Relaxed surfaces of CsAuGeS4 (P42/mnm)

Miller indices refer to the conventional cell with roughly a = 9.1 Å, c = 11.3 Å. A slab's termination, or an adsorbate's site, needn't be the most stable one. Unless it was free, the lattice is the bulk crystal's, which may come from another functional.

A (001) slab (4 Au, 4 Cs, 4 Ge and 16 S atoms), relaxed in r2SCAN:
28
Lattice="9.0231 0 0 0 9.0231 0 0 0 28.315" pbc="T T F"
Cs 4.512 0 8.557
S 7.808 1.199 9.524
S 1.215 7.824 9.524
S 2.149 4.53 11.138
S 6.874 4.494 11.138
Au 0 0 11.162
S 4.58 2.158 11.236
Ge 6.806 2.29 11.17
Au 4.512 4.512 11.212
Ge 2.217 6.733 11.17
S 4.443 6.865 11.236
S 7.84 1.216 12.807
S 1.183 7.807 12.807
Cs 0 4.512 14.105
Cs 4.512 0 14.21
S 3.328 3.296 15.508
S 5.695 5.727 15.508
Au 0 0 17.103
Ge 2.295 2.221 17.145
S 0.069 2.354 17.079
S 8.954 6.669 17.079
Ge 6.728 6.802 17.145
S 2.363 0.018 17.177
Au 4.512 4.512 17.153
S 6.66 9.005 17.177
S 3.296 3.313 18.791
S 5.727 5.71 18.791
Cs 0 4.512 19.758

A (001) slab (4 Au, 4 Cs, 4 Ge and 16 S atoms), relaxed in r2SCAN with the first 14 atoms held:
28
Lattice="9.0231 0 0 0 9.0231 0 0 0 26.9748" pbc="T T F"
Au 0 0 11.174
S 4.556 2.15 11.174
Ge 6.771 2.252 11.174
Au 4.512 4.512 11.174
S 6.874 4.467 11.174
S 2.15 4.556 11.174
Ge 2.252 6.771 11.174
S 4.467 6.874 11.174
S 7.82 1.203 12.817
S 1.203 7.82 12.817
Cs 4.512 0 14.158
Cs 0 4.512 14.158
S 3.309 3.309 15.498
S 5.714 5.714 15.498
Cs 4.512 0 8.628
Cs 0 4.512 8.628
S 7.789 1.234 9.467
S 1.234 7.789 9.467
Au 0 0 17.012
S 2.359 0.043 17.056
S 0.043 2.359 17.056
Au 4.512 4.512 17.134
S 8.98 6.664 17.056
S 6.664 8.98 17.056
Ge 2.253 2.253 17.151
Ge 6.77 6.77 17.151
S 3.315 3.315 18.76
S 5.708 5.708 18.76

A (113) slab (16 Au, 16 Cs, 16 Ge and 64 S atoms), relaxed in r2SCAN with the first 51 atoms held:
112
Lattice="12.7606 0 0 6.3803 22.5571 0 0 0 31.2806" pbc="T T F"
Ge 6.38 3.612 12.958
Ge 12.761 3.604 12.963
Au 6.38 14.886 12.96
Ge 9.566 14.886 12.96
Au 12.761 14.886 12.96
Ge 15.956 14.886 12.96
S 6.38 5.741 13.567
S 4.742 2.345 13.748
S 8.019 2.345 13.748
S 11.059 13.496 13.828
S 14.462 13.496 13.828
Cs 9.57 19.172 13.804
Cs 15.951 19.172 13.804
S 6.38 21.145 14.154
S 4.679 15.756 14.355
S 8.081 15.756 14.355
Au 6.38 0.901 14.648
Au 12.761 0.901 14.648
S 11.06 8.603 14.942
S 14.462 8.603 14.942
S 12.761 3.214 15.143
Cs 3.19 5.187 15.492
Cs 9.57 5.187 15.492
S 4.679 10.863 15.469
S 8.082 10.863 15.469
S 11.122 22.014 15.549
S 14.399 22.014 15.549
S 12.761 18.618 15.73
Ge 3.185 9.472 16.336
Au 6.38 9.472 16.336
Ge 9.575 9.472 16.336
Au 12.761 9.472 16.336
Ge 12.761 20.747 16.339
Ge 6.38 20.755 16.334
S 12.761 0.327 16.943
S 8.019 19.488 17.124
S 17.502 19.488 17.124
S 4.679 8.082 17.203
S 8.082 8.082 17.203
Cs 9.57 13.758 17.18
Cs 15.951 13.758 17.18
S 12.761 15.731 17.53
S 11.06 10.342 17.731
S 14.462 10.342 17.731
Au 6.38 18.044 18.024
Au 12.761 18.044 18.024
S 4.679 3.189 18.318
S 8.081 3.189 18.318
S 12.761 20.357 18.519
S 1.702 5.449 18.845
S 11.059 5.449 18.845
S 11.315 19.343 8.317
S 14.667 19.537 8.313
S 8.278 21.578 8.735
S 17.644 21.788 8.902
Cs 16.052 16.296 8.957
Ge 9.747 20.161 9.615
Au 6.557 20.314 9.714
Au 12.932 20.301 9.723
Ge 16.125 20.416 9.721
Ge 12.845 9.201 10.223
S 12.875 11.245 10.189
S 11.182 7.825 10.434
S 14.467 7.776 10.437
Cs 3.247 1.783 10.541
Cs 9.547 1.975 10.494
S 8.21 18.808 10.454
S 17.576 18.989 10.625
S 6.382 4.208 10.823
S 6.416 8.658 10.843
S 11.163 21.089 11.079
S 14.61 21.265 11.11
Au 12.802 6.304 11.266
Au 6.396 6.54 11.392
S 4.677 14.037 11.544
S 8.074 14.004 11.587
S 1.658 4.817 12.127
S 11.139 4.873 12.137
Cs 3.455 10.556 12.087
Cs 9.396 10.601 12.054
S 11.059 16.259 12.084
S 14.463 16.287 12.099
S 12.741 1.473 12.354
S 6.383 13.199 18.668
Cs 15.944 22.498 18.712
Cs 9.584 22.456 18.762
S 4.742 16.594 18.918
S 7.998 16.624 19.004
Ge 6.383 15.227 19.577
Au 12.761 4.037 19.677
Ge 3.191 4.058 19.728
Au 6.38 4.073 19.699
Ge 9.572 4.058 19.728
Ge 12.716 15.347 19.713
S 12.846 17.469 20.317
S 14.337 14.005 20.452
S 1.698 2.655 20.559
S 11.064 2.654 20.559
Cs 3.205 8.275 20.605
Cs 9.343 8.307 20.613
S 11.074 14.136 20.555
Au 6.252 12.127 20.746
S 4.686 4.922 21.101
S 8.074 4.909 21.107
S 6.241 10.024 21.328
Au 12.677 12.616 21.374
S 6.228 14.345 21.595
Cs 16.041 16.481 22.092
S 14.299 11.098 22.224
S 11.011 11.166 22.233
S 12.598 7.697 22.543
Ge 12.629 9.739 22.473

A (112) slab (12 Au, 12 Cs, 12 Ge and 48 S atoms), relaxed in r2SCAN with the first 28 atoms held:
84
Lattice="12.7606 0 0 0 17.4722 0 0 0 28.6592" pbc="T T F"
S 6.38 16.425 12.548
Ge 0 1.167 12.728
Ge 6.38 1.159 12.735
S 0 3.373 12.915
S 1.639 0.076 13.748
S 11.122 0.076 13.748
S 4.679 6.446 13.71
S 8.081 6.446 13.71
S 1.702 8.766 13.791
S 11.059 8.766 13.791
S 6.38 1.198 14.949
Cs 3.19 3.201 14.911
Cs 9.57 3.201 14.911
Au 0 7.569 14.911
Ge 3.195 7.569 14.911
Au 6.38 7.569 14.911
Ge 9.566 7.569 14.911
Cs 3.19 11.937 14.911
Cs 9.57 11.937 14.911
S 6.38 13.94 14.872
Au 0 16.305 14.911
Au 6.38 16.305 14.911
S 1.702 6.372 16.03
S 11.059 6.372 16.03
S 4.679 8.692 16.111
S 8.081 8.692 16.111
S 1.639 15.063 16.073
S 11.122 15.063 16.073
Ge 0 5.807 8.148
S 0 3.593 8.175
S 6.38 8.103 8.542
Ge 6.38 6.097 8.937
S 4.736 4.766 9.415
S 8.025 4.766 9.415
S 1.684 11.071 9.472
S 11.077 11.071 9.472
S 4.688 13.374 9.534
S 8.072 13.374 9.534
S 0 5.834 10.414
S 0 1.096 10.519
Au 0 3.476 10.522
Au 6.38 3.467 10.531
Cs 3.155 7.911 10.579
Cs 9.606 7.911 10.579
Ge 3.19 12.185 10.637
Ge 9.571 12.185 10.637
Au 0 12.186 10.685
Au 6.38 12.192 10.677
Cs 3.148 16.46 10.669
Cs 9.612 16.46 10.669
S 4.741 2.215 11.676
S 8.019 2.215 11.676
S 4.671 10.981 11.775
S 8.09 10.981 11.775
S 1.715 13.331 11.849
S 11.046 13.331 11.849
S 0 11.693 16.614
Ge 0 13.879 16.999
Ge 6.38 13.958 17.097
S 6.38 16.181 17.269
S 1.714 1.897 17.991
S 11.046 1.897 17.991
S 4.667 4.284 18.062
S 8.094 4.284 18.062
S 4.723 12.911 18.129
S 8.037 12.911 18.129
Au 0 11.178 18.895
Au 0 3.058 19.143
Au 6.38 3.05 19.135
Cs 3.206 16.183 19.086
Cs 9.555 16.183 19.086
Ge 3.189 3.062 19.186
Ge 9.572 3.062 19.186
S 0 13.545 19.179
Cs 3.071 7.485 19.252
Cs 9.69 7.485 19.252
Au 6.38 11.641 19.257
S 0 9.242 19.905
S 4.69 1.854 20.266
S 8.071 1.854 20.266
S 1.687 4.188 20.342
S 11.074 4.188 20.342
S 5.352 10.098 20.693
S 7.409 10.098 20.693
